Relaxed structures: In0.1875Ga0.8125Sb/In0.25Al0.0625Ga0.6875Sb on InAs0.875Sb0.125(001)

Each layer is strained to the substrate's lattice, and an alloy is one quasirandom cell.

Bulk In0.25Al0.0625Ga0.6875Sb, strained in its (001) plane (1 Al, 11 Ga, 4 In and 16 Sb atoms), relaxed in r2SCAN+rVV10:
32
Lattice="8.6847 0 0 0 8.6847 0 0 0 12.58" pbc="T T T"
Ga 4.368 4.36 0.774
In 8.66 4.358 0.766
Ga 4.366 8.669 0.769
In 8.658 8.668 0.764
Sb 2.268 8.6 2.331
Sb 6.428 4.341 2.447
Sb 2.258 4.435 2.355
Sb 6.412 8.683 2.422
In 2.212 2.161 3.954
Ga 6.453 2.153 3.966
Ga 2.224 6.533 3.952
Ga 6.469 6.528 3.958
Sb 0.004 6.596 5.42
Sb 8.591 2.081 5.506
Sb 4.348 6.515 5.547
Sb 4.419 2.174 5.635
Ga 4.361 4.366 7.103
In 8.673 4.363 7.096
Ga 4.356 8.664 7.098
Ga 8.667 8.658 7.09
Sb 2.185 8.677 8.614
Sb 6.496 8.667 8.643
Sb 2.275 4.351 8.698
Sb 6.416 4.353 8.726
Ga 6.457 2.149 10.198
Al 2.221 2.153 10.198
Ga 2.232 6.534 10.192
Ga 6.466 6.531 10.195
Sb 8.673 2.171 11.631
Sb 8.68 6.513 11.603
Sb 4.35 2.159 11.829
Sb 4.364 6.528 11.798

A superlattice of the two layers (1 Al, 36 Ga, 11 In and 48 Sb atoms), relaxed in r2SCAN:
96
Lattice="8.6847 0 0 0 8.6847 0 0 0 37.5715" pbc="T T T"
Ga 4.358 4.362 0.799
Ga 8.664 4.365 0.786
Ga 4.362 8.659 0.794
In 8.669 8.659 0.786
Sb 2.184 4.345 2.304
Sb 6.497 4.37 2.343
Sb 2.273 8.682 2.381
Sb 6.415 8.663 2.42
Ga 2.226 2.19 3.865
Ga 6.462 2.192 3.871
Ga 2.226 6.495 3.87
Ga 6.462 6.496 3.916
Sb 0.003 2.172 5.286
Sb 0.012 6.514 5.305
Sb 4.343 2.185 5.481
Sb 4.333 6.5 5.497
In 0.006 0.005 7.018
Ga 4.341 0.003 7.025
In 0.006 4.338 7.018
Ga 4.341 4.339 7.022
Sb 6.43 0.001 8.649
Sb 2.272 4.341 8.634
Sb 6.417 4.342 8.63
Sb 2.259 0.002 8.653
Ga 2.222 2.185 10.156
Ga 6.467 2.184 10.157
Ga 2.222 6.501 10.157
Ga 6.468 6.501 10.157
Sb 0.005 2.25 11.608
Sb 0.004 6.437 11.613
Sb 4.342 2.168 11.734
Sb 4.344 6.518 11.74
Ga 0.006 4.34 13.224
Ga 4.341 4.339 13.239
In 0.009 0.005 13.258
Ga 4.341 0.005 13.257
Sb 2.186 4.342 14.773
Sb 6.504 4.331 14.753
Sb 2.279 0.002 14.879
Sb 6.414 0.014 14.858
Ga 6.466 2.203 16.347
Ga 2.23 6.484 16.346
Ga 6.467 6.485 16.292
Ga 2.228 2.202 16.351
Sb 8.666 6.51 17.729
Sb 0.002 2.178 17.773
Sb 4.378 6.475 17.923
Sb 4.349 2.21 17.964
Ga 4.369 8.667 19.428
Ga 4.369 4.363 19.531
In 8.655 4.365 19.481
In 8.655 8.666 19.47
Sb 2.279 8.595 21.016
Sb 6.4 0.001 21.114
Sb 2.246 4.441 21.078
Sb 6.436 4.342 21.176
In 2.207 2.153 22.65
Ga 6.447 2.148 22.675
Ga 2.224 6.543 22.66
Ga 6.468 6.538 22.667
Sb 0.003 6.602 24.125
Sb 8.59 2.077 24.207
Sb 4.41 2.175 24.336
Sb 4.346 6.519 24.254
Ga 4.358 4.367 25.805
In 8.673 4.362 25.796
Ga 4.352 8.668 25.8
Ga 8.666 8.66 25.791
Sb 2.181 8.679 27.311
Sb 6.497 8.669 27.336
Sb 2.274 4.35 27.404
Sb 6.414 4.352 27.428
Al 2.219 2.147 28.898
Ga 6.456 2.142 28.895
Ga 2.227 6.541 28.888
Ga 6.464 6.538 28.89
Sb 8.671 2.165 30.329
Sb 8.677 6.516 30.299
Sb 4.348 2.134 30.524
Sb 4.361 6.547 30.491
Ga 4.364 4.357 31.997
In 8.654 4.357 32.034
In 8.656 8.666 32.045
Ga 4.365 8.666 32.091
Sb 2.276 4.425 33.584
Sb 2.245 8.594 33.646
Sb 6.399 4.342 33.677
Sb 6.434 8.684 33.737
In 2.205 2.191 35.228
Ga 6.448 2.194 35.236
Ga 2.222 6.484 35.219
Ga 6.468 6.489 35.231
Sb 0.004 6.421 36.687
Sb 8.583 2.261 36.776
Sb 4.344 6.506 36.815
Sb 4.417 2.17 36.905
